Relaxed structures: P63/mmc V2AlC(10-10) on Pnma IrSi(010)

2 cells of V2AlC(10-10) on 2 of IrSi(010), with [1-210] along [100]; the film is strained by −4.0% and −4.7% in the plane and +2.8% along its normal. The learned potential PET-MAD placed the film on the substrate, for up to three pairs of terminations. DFT then relaxed up to 6 Å on each side of the interface, with the rest of the substrate held and the rest of the film rigid, and the same atoms of each slab alone.

The interface (20 Al, 20 C, 32 Ir, 32 Si and 40 V atoms), relaxed in r2SCAN+rVV10:
144
Lattice="5.5291 0 0 0 12.4874 0 0 0 40.32" pbc="T T F"
Si 3.8 5.994 7.15
Si 3.8 12.238 7.15
Si 1.036 3.378 7.151
Si 1.036 9.621 7.151
Ir 0.09 1.271 7.275
Ir 2.854 1.856 7.268
Ir 0.09 7.515 7.275
Ir 2.854 8.1 7.268
Ir 2.785 4.443 8.572
Ir 0.021 4.923 8.573
Ir 2.785 10.687 8.572
Ir 0.021 11.167 8.573
Si 1.761 0.394 8.692
Si 4.521 2.734 8.695
Si 1.761 6.637 8.692
Si 4.521 8.977 8.695
Si 1.008 3.557 10.321
Si 3.772 5.809 10.321
Si 1.008 9.801 10.321
Si 3.772 12.053 10.321
Ir 5.517 1.284 10.352
Ir 2.751 1.839 10.354
Ir 5.517 7.527 10.352
Ir 2.751 8.083 10.354
Si 1.762 0.397 11.959
Si 4.526 2.725 11.959
Ir 2.748 4.4 11.959
Ir 5.512 4.966 11.959
Si 1.762 6.641 11.959
Si 4.526 8.969 11.959
Ir 2.748 10.643 11.959
Ir 5.512 11.21 11.959
Ir 5.51 1.274 13.595
Ir 2.746 1.848 13.597
Si 0.996 3.543 13.588
Si 3.739 5.86 13.595
Ir 5.512 7.524 13.561
Ir 2.748 8.086 13.563
Si 0.975 9.75 13.595
Si 3.76 12.066 13.588
Si 1.745 0.35 15.142
Si 4.509 2.772 15.141
Ir 5.52 5.023 15.22
Ir 2.755 10.588 15.22
Ir 2.752 4.436 15.27
Si 1.75 6.735 15.261
Si 4.515 8.875 15.26
Ir 5.517 11.174 15.27
Ir 5.514 1.302 16.797
Ir 2.75 1.821 16.797
Si 0.988 3.533 16.789
Si 3.752 12.076 16.79
Si 3.785 5.893 16.882
Si 1.021 9.718 16.883
Ir 0.008 7.535 17.073
Ir 2.773 8.076 17.073
Si 1.716 0.278 18.2
Si 4.48 2.846 18.199
Ir 2.665 4.335 18.349
Ir 5.464 4.93 18.397
Ir 2.699 10.681 18.399
Ir 5.429 11.275 18.351
Si 1.748 6.507 18.469
Si 4.513 9.104 18.47
Al 5.527 1.385 19.836
Al 2.762 1.741 19.836
V 1.368 3.923 20.546
V 4.132 11.693 20.546
V 4.192 3.802 20.566
V 1.427 11.813 20.566
C 5.521 4.948 21.438
C 2.756 10.669 21.439
C 2.776 4.892 21.459
C 0.011 10.725 21.46
Al 4.139 1.55 22.195
Al 1.374 1.579 22.195
V 1.387 5.848 22.432
V 4.141 5.843 22.429
V 1.376 9.774 22.43
V 4.152 9.769 22.434
V 0 3.624 23.126
V 2.76 3.62 23.133
V 2.765 11.993 23.127
V 5.525 11.997 23.134
Al 0 7.806 23.345
Al 2.765 7.81 23.345
C 1.383 4.689 24.053
C 4.146 4.69 24.054
C 1.382 10.927 24.055
C 4.148 10.928 24.054
Al 0.004 1.566 24.782
Al 2.768 1.564 24.782
V 0.002 5.78 24.96
V 2.765 5.782 24.959
V 0.001 9.835 24.96
V 2.767 9.838 24.961
V 1.385 3.584 25.729
V 4.148 3.582 25.724
V 1.384 12.035 25.724
V 4.15 12.033 25.729
Al 1.384 7.809 25.855
Al 4.149 7.809 25.855
C 0.001 4.687 26.629
C 2.766 4.687 26.629
C 0.003 10.93 26.631
C 2.767 10.93 26.631
Al 1.386 1.565 27.392
Al 4.15 1.565 27.392
V 1.385 5.781 27.511
V 4.149 5.781 27.511
V 1.386 9.836 27.512
V 4.15 9.836 27.512
V 0.003 3.564 28.283
V 2.768 3.564 28.283
V 0.003 12.054 28.282
V 2.768 12.054 28.282
Al 0.004 7.808 28.422
Al 2.768 7.808 28.422
C 1.385 4.622 29.178
C 4.149 4.622 29.178
C 1.386 10.995 29.178
C 4.15 10.995 29.178
Al 0.006 1.564 29.844
Al 2.77 1.564 29.844
V 0.004 5.711 30.079
V 2.768 5.711 30.079
V 0.005 9.905 30.076
V 2.77 9.905 30.076
V 1.386 3.469 30.823
V 4.151 3.469 30.823
V 1.387 12.143 30.825
V 4.152 12.143 30.825
Al 1.386 7.808 30.904
Al 4.151 7.808 30.904
C 0.004 4.439 31.813
C 2.768 4.439 31.813
C 0.005 11.171 31.815
C 2.77 11.171 31.815
V 1.387 5.656 32.4
V 4.152 5.656 32.4
V 1.389 9.956 32.4
V 4.153 9.956 32.4
Al 0.004 7.806 33.257
Al 2.768 7.806 33.257

The strained slab of P63/mmc V2AlC(10-10) alone (20 Al, 20 C and 40 V atoms), relaxed in r2SCAN+rVV10:
80
Lattice="5.5291 0 0 0 12.4874 0 0 0 26.88" pbc="T T F"
Al 0.025 1.566 6.608
Al 2.79 1.566 6.608
V 1.407 3.643 7.603
V 4.172 3.643 7.603
V 1.408 11.977 7.603
V 4.172 11.977 7.604
C 0.025 4.877 8.178
C 2.79 4.877 8.178
C 0.025 10.743 8.179
C 2.79 10.743 8.179
Al 1.407 1.566 9.122
Al 4.172 1.566 9.122
V 1.407 5.824 9.187
V 4.172 5.824 9.187
V 1.408 9.796 9.188
V 4.172 9.796 9.188
V 0.025 3.655 9.974
V 2.789 3.655 9.974
V 0.025 11.965 9.974
V 2.79 11.965 9.974
Al 0.025 7.81 10.113
Al 2.79 7.81 10.113
C 1.407 4.738 10.873
C 4.172 4.738 10.873
C 1.408 10.882 10.874
C 4.172 10.882 10.874
Al 0.025 1.566 11.599
Al 2.789 1.566 11.599
V 0.025 5.803 11.77
V 2.789 5.803 11.77
V 0.025 9.818 11.771
V 2.79 9.818 11.771
V 1.407 3.596 12.532
V 4.171 3.596 12.532
V 1.408 12.024 12.533
V 4.172 12.024 12.533
Al 1.407 7.81 12.678
Al 4.172 7.81 12.678
C 0.024 4.689 13.44
C 2.789 4.689 13.44
C 0.025 10.931 13.442
C 2.79 10.931 13.442
Al 1.408 1.567 14.204
Al 4.173 1.567 14.204
V 1.407 5.783 14.322
V 4.172 5.783 14.322
V 1.409 9.838 14.324
V 4.173 9.838 14.324
V 0.026 3.565 15.095
V 2.791 3.565 15.095
V 0.026 12.056 15.094
V 2.791 12.056 15.094
Al 0.026 7.809 15.234
Al 2.791 7.809 15.234
C 1.408 4.624 15.99
C 4.172 4.624 15.99
C 1.409 10.997 15.99
C 4.173 10.997 15.99
Al 0.028 1.565 16.656
Al 2.793 1.565 16.656
V 0.027 5.713 16.89
V 2.791 5.713 16.89
V 0.028 9.906 16.888
V 2.793 9.906 16.888
V 1.409 3.471 17.634
V 4.174 3.471 17.634
V 1.41 12.144 17.637
V 4.175 12.144 17.637
Al 1.409 7.809 17.715
Al 4.174 7.809 17.715
C 0.027 4.441 18.625
C 2.791 4.441 18.625
C 0.028 11.173 18.627
C 2.793 11.173 18.627
V 1.41 5.658 19.212
V 4.174 5.658 19.212
V 1.412 9.957 19.212
V 4.176 9.957 19.212
Al 0.027 7.807 20.069
Al 2.791 7.807 20.069
